Relaxed structures: I4/mcm W2B(001) on Pbam Bi2Al4O9(001)

2 cells of W2B(001) on 1 of Bi2Al4O9(001), with [110] along [100]; the film is strained by +3.4% and −1.8% in the plane and −0.2% along its normal. The learned potential PET-MAD placed the film on the substrate, for up to three pairs of terminations. DFT then relaxed up to 6 Å on each side of the interface, with the rest of the substrate held and the rest of the film rigid, and the same atoms of each slab alone.

The interface (32 Al, 20 B, 16 Bi, 72 O and 40 W atoms), relaxed in r2SCAN+rVV10:
180
Lattice="7.6954 0 0 0 8.1016 0 0 0 48" pbc="T T F"
O 4.895 3.66 6.735
O 6.647 7.711 6.735
Bi 4.872 1.595 6.856
Bi 6.675 5.645 6.86
O 3.259 2.251 8.124
O 0.592 6.307 8.124
O 6.567 1.714 8.158
O 4.977 5.763 8.158
Al 7.449 0.026 8.298
Al 4.092 4.074 8.298
O 1 0.72 9.43
O 2.845 4.769 9.428
Al 2.677 1.298 9.518
Al 1.171 5.353 9.518
Al 6.632 2.748 9.625
Al 4.911 6.797 9.626
O 5.025 3.432 9.694
O 6.516 7.486 9.694
O 0.109 4.003 9.762
O 3.732 8.045 9.768
O 2.818 2.42 10.921
O 1.028 6.472 10.922
Al 0.004 0.007 10.955
O 6.767 1.679 11.034
Al 3.842 4.057 10.954
O 4.777 5.726 11.034
O 1.102 0.554 12.409
Bi 5.132 1.337 12.409
Bi 1.285 2.713 12.409
O 4.949 3.496 12.409
O 2.746 4.605 12.409
Bi 6.411 5.388 12.409
Bi 2.563 6.764 12.409
O 6.594 7.547 12.409
O 6.722 1.67 13.83
O 2.874 2.381 13.83
O 4.821 5.721 13.83
O 0.974 6.432 13.83
Al 0 0 13.887
Al 3.848 4.051 13.887
O 3.848 0 15.248
O 1.058 0.706 15.248
Al 2.703 1.313 15.248
Al 6.551 2.737 15.248
O 4.905 3.345 15.248
O 0 4.051 15.248
O 2.79 4.757 15.248
Al 1.145 5.364 15.248
Al 4.992 6.788 15.248
O 6.638 7.396 15.248
Al 0 0 16.609
Al 3.848 4.051 16.609
O 6.722 1.67 16.665
O 2.874 2.381 16.665
O 4.821 5.721 16.665
O 0.974 6.432 16.665
O 1.102 0.554 18.086
Bi 5.132 1.337 18.086
Bi 1.285 2.713 18.086
O 4.949 3.496 18.086
O 2.746 4.605 18.086
Bi 6.411 5.388 18.086
Bi 2.563 6.764 18.086
O 6.594 7.547 18.086
O 6.722 1.67 19.507
O 2.874 2.381 19.507
O 4.821 5.721 19.507
O 0.974 6.432 19.507
Al 0 0 19.563
Al 3.848 4.051 19.563
O 3.848 0 20.924
O 1.058 0.706 20.924
Al 2.703 1.313 20.924
Al 6.551 2.737 20.924
O 4.905 3.345 20.924
O 0 4.051 20.924
O 2.79 4.757 20.924
Al 1.145 5.364 20.924
Al 4.992 6.788 20.924
O 6.638 7.396 20.924
Al 0 0 22.285
O 6.722 1.67 22.342
O 2.874 2.381 22.342
Al 3.848 4.051 22.285
O 4.821 5.721 22.342
O 0.974 6.432 22.342
O 1.109 0.57 23.767
Bi 5.126 1.319 23.752
Bi 1.279 2.735 23.762
O 4.945 3.486 23.761
O 2.739 4.62 23.768
Bi 6.415 5.369 23.754
Bi 2.57 6.784 23.758
O 6.597 7.537 23.757
Al 0.014 0.009 25.207
O 6.715 1.634 25.18
O 2.866 2.427 25.198
Al 3.835 4.062 25.215
O 4.821 5.691 25.179
O 0.984 6.473 25.189
O 3.868 0.001 26.303
O 7.676 4.03 26.301
Al 2.797 1.34 26.606
Al 6.562 2.703 26.589
O 4.961 3.406 26.59
Al 1.047 5.381 26.596
Al 4.976 6.776 26.574
O 6.586 7.448 26.57
O 1.128 0.706 26.654
O 2.719 4.751 26.659
Al 7.627 0.004 27.862
Al 3.928 4.077 27.877
O 3.086 2.412 28.036
O 0.762 6.448 28.014
O 6.847 1.692 28.065
O 4.666 5.79 28.052
Bi 1.019 2.94 28.881
Bi 2.844 6.969 28.912
O 3.922 4.06 29.868
O 0.01 8.089 29.865
W 6.27 0.951 31.1
W 3.699 2.437 31.134
W 5.323 5.073 31.131
W 0.041 6.493 31.146
W 1.352 1.141 31.176
W 2.504 5.144 31.152
W 0.074 3.842 31.34
W 3.884 7.93 31.337
B 5.768 2.994 32.101
B 1.933 7.122 32.245
B 5.805 7.075 32.313
B 1.941 3.06 32.474
W 2.54 0.99 33.525
W 5.175 1.094 33.501
W 7.649 2.385 33.517
W 3.926 3.718 33.458
W 1.335 5.138 33.517
W 6.388 5.069 33.502
W 3.848 6.434 33.507
W 0.038 7.787 33.467
B 1.944 3.07 34.53
B 5.789 7.128 34.585
B 5.778 3.084 34.846
B 1.932 7.123 34.816
W 6.407 1.007 35.878
W 1.314 1.1 35.883
W 3.808 2.416 35.878
W 0.061 3.739 35.864
W 2.558 5.06 35.874
W 5.155 5.141 35.886
W 7.66 6.467 35.879
W 3.903 7.791 35.869
B 5.784 3.078 36.918
B 1.936 7.129 36.918
B 1.935 3.078 37.149
B 5.783 7.129 37.149
W 7.679 2.435 38.241
W 3.888 3.724 38.241
W 3.832 6.485 38.241
W 0.04 7.775 38.241
W 2.533 1.03 38.263
W 5.184 1.075 38.262
W 1.336 5.125 38.262
W 6.381 5.081 38.263
B 1.936 3.075 39.342
B 5.783 7.126 39.342
B 5.785 3.077 39.431
B 1.937 7.127 39.431
W 1.347 1.056 40.614
W 6.375 1.053 40.613
W 3.86 2.434 40.582
W 0.016 3.717 40.584
W 2.527 5.104 40.613
W 5.194 5.107 40.614
W 0.012 6.484 40.582
W 3.864 7.768 40.584
B 1.938 3.077 41.294
B 5.783 3.079 41.312
B 1.935 7.13 41.312
B 5.786 7.128 41.294

The strained slab of I4/mcm W2B(001) alone (20 B and 40 W atoms), relaxed in r2SCAN+rVV10:
60
Lattice="7.6954 0 0 0 8.1016 0 0 0 24" pbc="T T F"
W 6.405 0.925 6.95
W 1.302 1.221 6.949
W 3.721 2.451 6.948
W 0.139 3.745 6.948
W 2.558 4.976 6.95
W 5.149 5.271 6.949
W 7.569 6.502 6.948
W 3.986 7.796 6.948
B 5.777 3.099 7.745
B 1.93 7.149 7.745
B 1.93 3.098 8.259
B 5.777 7.149 8.259
W 2.526 1.001 9.234
W 5.181 1.144 9.235
W 7.622 2.453 9.238
W 3.933 3.743 9.238
W 6.374 5.052 9.234
W 1.334 5.194 9.235
W 3.774 6.504 9.238
W 0.085 7.793 9.238
B 1.93 3.098 10.248
B 5.778 7.148 10.248
B 5.777 3.098 10.612
B 1.93 7.149 10.612
W 6.394 1.011 11.605
W 1.313 1.134 11.605
W 3.791 2.432 11.608
W 0.068 3.765 11.607
W 2.546 5.062 11.605
W 5.161 5.185 11.605
W 7.639 6.483 11.608
W 3.916 7.816 11.607
B 5.778 3.099 12.655
B 1.93 7.149 12.655
B 1.93 3.099 12.886
B 5.777 7.149 12.886
W 2.527 1.05 13.999
W 5.178 1.095 13.999
W 7.674 2.455 13.978
W 3.882 3.744 13.978
W 1.33 5.146 13.999
W 6.375 5.101 13.999
W 3.826 6.506 13.978
W 0.034 7.795 13.978
B 1.93 3.096 15.079
B 5.778 7.147 15.079
B 5.779 3.097 15.167
B 1.931 7.148 15.167
W 6.369 1.074 16.35
W 3.854 2.454 16.319
W 0.01 3.738 16.321
W 2.522 5.125 16.35
W 0.006 6.505 16.319
W 3.858 7.789 16.321
W 1.341 1.077 16.351
W 5.188 5.127 16.351
B 1.932 3.097 17.031
B 5.777 3.099 17.049
B 5.78 7.148 17.031
B 1.929 7.15 17.049

The interface (32 Al, 20 B, 16 Bi, 72 O and 40 W atoms), relaxed in r2SCAN+rVV10:
180
Lattice="7.6954 0 0 0 8.1016 0 0 0 48" pbc="T T F"
O 4.895 3.66 6.614
O 6.647 7.711 6.614
Bi 4.872 1.595 6.735
Bi 6.675 5.645 6.739
O 6.567 1.714 8.036
O 3.259 2.251 8.003
O 4.977 5.763 8.036
O 0.592 6.307 8.002
Al 7.449 0.026 8.177
Al 4.092 4.074 8.176
O 1 0.72 9.308
O 2.845 4.769 9.306
Al 2.677 1.298 9.397
Al 1.171 5.353 9.396
Al 6.632 2.748 9.503
Al 4.911 6.797 9.504
O 5.025 3.432 9.572
O 0.109 4.003 9.641
O 6.516 7.486 9.572
O 3.732 8.045 9.646
Al 0.004 0.007 10.833
O 2.818 2.42 10.799
Al 3.842 4.057 10.833
O 1.028 6.472 10.8
O 6.767 1.679 10.913
O 4.777 5.726 10.912
O 1.102 0.554 12.288
Bi 5.132 1.337 12.288
Bi 1.285 2.713 12.288
O 4.949 3.496 12.288
O 2.746 4.605 12.288
Bi 6.411 5.388 12.288
Bi 2.563 6.764 12.288
O 6.594 7.547 12.288
O 6.722 1.67 13.709
O 2.874 2.381 13.709
O 4.821 5.721 13.709
O 0.974 6.432 13.709
Al 0 0 13.765
Al 3.848 4.051 13.765
O 3.848 0 15.126
O 1.058 0.706 15.126
Al 2.703 1.313 15.126
Al 6.551 2.737 15.126
O 4.905 3.345 15.126
O 0 4.051 15.126
O 2.79 4.757 15.126
Al 1.145 5.364 15.126
Al 4.992 6.788 15.126
O 6.638 7.396 15.126
Al 0 0 16.487
O 6.722 1.67 16.544
O 2.874 2.381 16.544
Al 3.848 4.051 16.487
O 4.821 5.721 16.544
O 0.974 6.432 16.544
O 1.102 0.554 17.964
Bi 5.132 1.337 17.964
Bi 1.285 2.713 17.964
O 4.949 3.496 17.964
O 2.746 4.605 17.964
Bi 6.411 5.388 17.964
Bi 2.563 6.764 17.964
O 6.594 7.547 17.964
Al 0 0 19.442
O 6.722 1.67 19.385
O 2.874 2.381 19.385
Al 3.848 4.051 19.442
O 4.821 5.721 19.385
O 0.974 6.432 19.385
O 3.848 0 20.803
O 1.058 0.706 20.803
Al 2.703 1.313 20.803
Al 6.551 2.737 20.803
O 4.905 3.345 20.803
O 0 4.051 20.803
O 2.79 4.757 20.803
Al 1.145 5.364 20.803
Al 4.992 6.788 20.803
O 6.638 7.396 20.803
Al 0 0 22.164
O 6.722 1.67 22.22
O 2.874 2.381 22.22
Al 3.848 4.051 22.164
O 4.821 5.721 22.22
O 0.974 6.432 22.22
O 1.107 0.572 23.645
Bi 5.126 1.318 23.624
Bi 1.279 2.731 23.634
O 4.945 3.483 23.649
O 2.737 4.618 23.632
Bi 6.423 5.368 23.625
Bi 2.562 6.776 23.64
O 6.596 7.536 23.651
O 4.821 5.701 25.028
Al 0.029 0.015 25.113
O 6.704 1.632 25.062
O 2.856 2.411 25.056
Al 3.816 4.064 25.099
O 0.975 6.472 25.062
O 7.585 4.101 26.194
O 3.913 0.034 26.299
Al 6.499 2.737 26.435
Al 5.027 6.777 26.415
O 1.156 0.659 26.54
Al 2.784 1.374 26.507
O 4.87 3.374 26.502
O 2.672 4.756 26.473
Al 1.024 5.405 26.488
O 6.657 7.398 26.502
Al 7.671 0.002 27.807
Al 3.764 4.08 27.773
O 4.678 5.754 27.819
O 6.886 1.712 27.854
O 2.904 2.444 27.931
O 0.933 6.45 27.98
Bi 3.049 6.974 28.731
Bi 0.714 3.062 28.834
O 3.212 4.724 29.547
O 7.559 0.009 29.765
B 2.787 1.794 30.482
B 6.547 5.713 30.495
W 0.782 1.234 31.163
W 2.219 3.838 31.248
W 4.582 5.216 31.163
W 0.802 6.489 31.189
W 5.997 7.78 31.186
W 4.715 2.413 31.342
W 7.16 3.811 31.311
W 3.357 7.93 31.321
B 2.7 1.837 32.38
B 6.549 5.847 32.364
B 2.697 5.863 32.429
B 6.605 1.784 32.475
W 7.154 7.842 33.548
W 4.615 1.142 33.607
W 0.838 2.472 33.613
W 3.328 3.812 33.583
W 5.957 3.885 33.608
W 0.752 5.21 33.587
W 4.664 6.501 33.585
W 2.086 7.921 33.588
B 6.575 1.802 34.66
B 2.71 5.862 34.659
B 6.566 5.871 34.948
B 2.724 1.809 34.954
W 0.74 1.155 35.967
W 4.696 2.475 35.965
W 7.183 3.789 35.969
W 2.096 3.888 35.965
W 4.588 5.205 35.967
W 0.849 6.526 35.965
W 3.336 7.84 35.969
W 5.944 7.939 35.965
B 2.718 1.812 36.996
B 6.565 5.862 36.996
B 6.565 1.811 37.257
B 2.717 5.862 37.257
W 4.614 1.173 38.339
W 0.821 2.451 38.341
W 0.766 5.224 38.339
W 4.669 6.502 38.341
W 3.315 3.804 38.354
W 5.965 3.869 38.352
W 2.118 7.92 38.352
W 7.163 7.855 38.354
B 6.566 1.809 39.432
B 2.718 5.86 39.432
B 2.717 1.811 39.568
B 6.565 5.862 39.568
W 0.747 1.217 40.671
W 4.692 2.396 40.672
W 2.163 3.811 40.674
W 7.122 3.867 40.672
W 4.594 5.268 40.671
W 0.844 6.447 40.672
W 3.275 7.918 40.672
W 6.011 7.861 40.674
B 2.716 1.812 41.422
B 6.564 5.863 41.422

The strained slab of I4/mcm W2B(001) alone (20 B and 40 W atoms), relaxed in r2SCAN+rVV10:
60
Lattice="7.6954 0 0 0 8.1016 0 0 0 24" pbc="T T F"
B 2.644 1.825 6.547
B 6.492 5.876 6.547
W 0.653 1.234 7.292
W 4.635 2.415 7.292
W 7.077 3.85 7.3
W 2.059 3.852 7.299
W 4.501 5.285 7.292
W 0.787 6.466 7.292
W 3.23 7.901 7.3
W 5.906 7.902 7.299
B 2.644 1.825 8.383
B 6.492 5.876 8.383
B 6.492 1.825 8.543
B 2.644 5.876 8.544
W 4.526 1.175 9.628
W 0.761 2.476 9.628
W 3.244 3.804 9.612
W 5.892 3.898 9.613
W 0.678 5.225 9.628
W 4.609 6.526 9.628
W 2.045 7.949 9.613
W 7.091 7.854 9.612
B 6.492 1.825 10.685
B 2.644 5.876 10.685
B 2.644 1.825 11.006
B 6.492 5.875 11.006
W 0.667 1.166 12
W 4.623 2.487 11.998
W 7.11 3.8 12.002
W 2.022 3.899 11.998
W 4.514 5.217 12
W 0.775 6.537 11.998
W 3.262 7.851 12.002
W 5.87 7.95 11.998
B 2.644 1.823 13.029
B 6.492 5.874 13.029
B 6.491 1.822 13.29
B 2.643 5.873 13.29
W 4.54 1.184 14.372
W 0.748 2.463 14.374
W 3.241 3.815 14.386
W 5.892 3.88 14.385
W 0.692 5.235 14.372
W 4.595 6.513 14.374
W 2.044 7.931 14.385
W 7.089 7.866 14.386
B 6.492 1.821 15.464
B 2.645 5.872 15.464
B 2.644 1.822 15.6
B 6.491 5.873 15.6
W 0.673 1.228 16.704
W 4.618 2.408 16.704
W 2.089 3.822 16.707
W 7.049 3.878 16.705
W 4.521 5.279 16.704
W 0.77 6.458 16.704
W 3.201 7.929 16.705
W 5.937 7.873 16.707
B 2.643 1.824 17.455
B 6.49 5.874 17.455

The interface (32 Al, 20 B, 16 Bi, 72 O and 40 W atoms), relaxed in r2SCAN+rVV10:
180
Lattice="7.6954 0 0 0 8.1016 0 0 0 48" pbc="T T F"
O 4.895 3.66 6.751
O 6.647 7.711 6.751
Bi 4.872 1.595 6.872
Bi 6.675 5.645 6.876
O 3.259 2.251 8.14
O 0.592 6.307 8.139
O 6.567 1.714 8.173
O 4.977 5.763 8.173
Al 7.449 0.026 8.314
Al 4.092 4.074 8.313
O 1 0.72 9.445
O 2.845 4.769 9.444
Al 2.677 1.298 9.534
Al 1.171 5.353 9.533
Al 6.632 2.748 9.64
Al 4.911 6.797 9.641
O 5.025 3.432 9.709
O 6.516 7.486 9.71
O 0.109 4.003 9.778
O 3.732 8.045 9.783
O 2.818 2.42 10.937
O 1.028 6.472 10.937
Al 0.004 0.007 10.97
O 6.767 1.679 11.05
Al 3.842 4.057 10.97
O 4.777 5.726 11.049
O 1.102 0.554 12.425
Bi 5.132 1.337 12.425
Bi 1.285 2.713 12.425
O 4.949 3.496 12.425
O 2.746 4.605 12.425
Bi 6.411 5.388 12.425
Bi 2.563 6.764 12.425
O 6.594 7.547 12.425
O 6.722 1.67 13.846
O 2.874 2.381 13.846
O 4.821 5.721 13.846
O 0.974 6.432 13.846
Al 0 0 13.902
Al 3.848 4.051 13.902
O 3.848 0 15.263
O 1.058 0.706 15.263
Al 2.703 1.313 15.263
Al 6.551 2.737 15.263
O 4.905 3.345 15.263
O 0 4.051 15.263
O 2.79 4.757 15.263
Al 1.145 5.364 15.263
Al 4.992 6.788 15.263
O 6.638 7.396 15.263
Al 0 0 16.624
Al 3.848 4.051 16.624
O 6.722 1.67 16.68
O 2.874 2.381 16.68
O 4.821 5.721 16.68
O 0.974 6.432 16.68
O 1.102 0.554 18.101
Bi 5.132 1.337 18.101
Bi 1.285 2.713 18.101
O 4.949 3.496 18.101
O 2.746 4.605 18.101
Bi 6.411 5.388 18.101
Bi 2.563 6.764 18.101
O 6.594 7.547 18.101
O 6.722 1.67 19.522
O 2.874 2.381 19.522
O 4.821 5.721 19.522
O 0.974 6.432 19.522
Al 0 0 19.579
Al 3.848 4.051 19.579
O 3.848 0 20.94
O 1.058 0.706 20.94
Al 2.703 1.313 20.94
Al 6.551 2.737 20.94
O 4.905 3.345 20.94
O 0 4.051 20.94
O 2.79 4.757 20.94
Al 1.145 5.364 20.94
Al 4.992 6.788 20.94
O 6.638 7.396 20.94
Al 0 0 22.301
Al 3.848 4.051 22.301
O 6.722 1.67 22.357
O 2.874 2.381 22.357
O 4.821 5.721 22.357
O 0.974 6.432 22.357
O 1.1 0.561 23.771
Bi 5.136 1.33 23.781
Bi 1.302 2.715 23.796
O 4.958 3.486 23.783
O 2.747 4.603 23.762
Bi 6.425 5.372 23.761
Bi 2.543 6.756 23.796
O 6.585 7.541 23.777
Al 0.005 0.008 25.226
O 2.902 2.376 25.199
Al 3.848 4.047 25.227
O 4.846 5.684 25.194
O 0.926 6.436 25.183
O 6.689 1.64 25.251
O 7.626 4.073 26.49
O 2.69 4.76 26.532
O 1.127 0.651 26.584
Al 1.041 5.411 26.641
Al 5.005 6.746 26.605
O 6.623 7.402 26.626
O 3.852 8.079 26.581
Al 2.746 1.355 26.666
Al 6.55 2.7 26.696
O 4.887 3.328 26.685
Al 3.705 4.052 27.857
Al 7.687 8.089 27.876
O 4.659 5.739 28.019
O 7.024 1.677 28.131
O 2.8 2.429 28.084
O 0.97 6.532 28.085
Bi 3.05 6.947 28.971
Bi 0.8 3.158 29.243
O 2.794 4.722 29.306
O 7.208 7.833 30.112
B 2.86 4.663 30.754
B 6.626 0.758 30.857
B 6.704 4.665 31.135
B 2.85 0.618 31.169
W 2.274 2.66 31.838
W 6.127 6.694 31.786
W 4.767 1.276 31.937
W 7.24 2.643 31.895
W 4.718 4.052 31.936
W 3.445 6.65 31.919
W 0.902 8.073 31.892
W 0.976 5.309 31.967
B 2.812 0.608 33.028
B 6.686 4.696 33.013
B 6.684 0.601 33.14
B 2.835 4.643 33.272
W 0.947 1.262 34.243
W 3.421 2.578 34.243
W 6.09 2.679 34.245
W 7.254 6.66 34.219
W 0.849 4.026 34.265
W 4.809 5.314 34.264
W 2.233 6.738 34.253
W 4.715 8.071 34.25
B 6.683 0.617 35.328
B 2.833 4.662 35.303
B 2.829 0.619 35.605
B 6.679 4.669 35.626
W 4.81 1.281 36.626
W 7.297 2.595 36.629
W 2.209 2.694 36.626
W 4.701 4.011 36.627
W 0.962 5.332 36.626
W 3.449 6.646 36.629
W 6.057 6.745 36.626
W 0.854 8.062 36.627
B 2.832 0.618 37.649
B 6.679 4.668 37.649
B 6.678 0.616 37.963
B 2.83 4.667 37.963
W 0.971 1.255 38.998
W 3.425 2.588 39.01
W 6.084 2.698 39.008
W 0.843 4.034 38.999
W 4.819 5.306 38.998
W 7.272 6.639 39.01
W 2.236 6.748 39.008
W 4.69 8.085 38.999
B 6.678 0.617 39.994
B 2.831 4.667 39.994
B 2.827 0.616 40.468
B 6.675 4.667 40.468
W 0.779 -0.001 41.282
W 4.885 1.228 41.288
W 7.257 2.496 41.293
W 2.244 2.788 41.291
W 4.627 4.05 41.282
W 1.037 5.278 41.288
W 3.409 6.547 41.293
W 6.092 6.839 41.291

The strained slab of I4/mcm W2B(001) alone (20 B and 40 W atoms), relaxed in r2SCAN+rVV10:
60
Lattice="7.6954 0 0 0 8.1016 0 0 0 24" pbc="T T F"
B 2.799 0.613 6.922
B 6.647 0.612 6.931
B 2.8 4.663 6.931
B 6.646 4.664 6.922
W 2.202 2.647 7.64
W 7.244 2.63 7.639
W 3.396 6.681 7.639
W 6.05 6.697 7.64
W 4.725 1.266 7.666
W 4.721 4.009 7.667
W 0.877 5.316 7.666
W 0.873 8.06 7.667
B 2.799 0.613 8.806
B 6.647 4.663 8.806
B 6.647 0.613 8.889
B 2.799 4.663 8.889
W 0.909 1.253 10.011
W 3.381 2.609 9.988
W 6.066 2.668 9.987
W 0.841 4.024 10.011
W 4.757 5.304 10.011
W 2.218 6.719 9.987
W 7.228 6.66 9.988
W 4.689 8.075 10.011
B 6.647 0.613 11.113
B 2.799 4.664 11.113
B 2.799 0.613 11.359
B 6.647 4.664 11.359
W 4.778 1.275 12.383
W 7.265 2.588 12.386
W 2.177 2.687 12.383
W 4.669 4.005 12.384
W 0.93 5.325 12.383
W 3.417 6.639 12.386
W 6.025 6.738 12.383
W 0.821 8.055 12.384
B 2.799 0.611 13.406
B 6.647 4.662 13.406
B 6.645 0.61 13.72
B 2.798 4.66 13.72
W 0.939 1.248 14.755
W 3.392 2.581 14.767
W 6.052 2.691 14.765
W 0.81 4.027 14.756
W 4.786 5.299 14.755
W 7.24 6.632 14.767
W 2.204 6.742 14.765
W 4.658 8.078 14.756
B 6.646 0.61 15.751
B 2.799 4.66 15.751
B 2.795 0.609 16.225
B 6.643 4.66 16.225
W 4.853 1.221 17.045
W 2.212 2.781 17.048
W 4.595 4.043 17.038
W 1.005 5.271 17.045
W 6.06 6.832 17.048
W 0.747 8.094 17.038
W 7.225 2.49 17.05
W 3.377 6.54 17.05
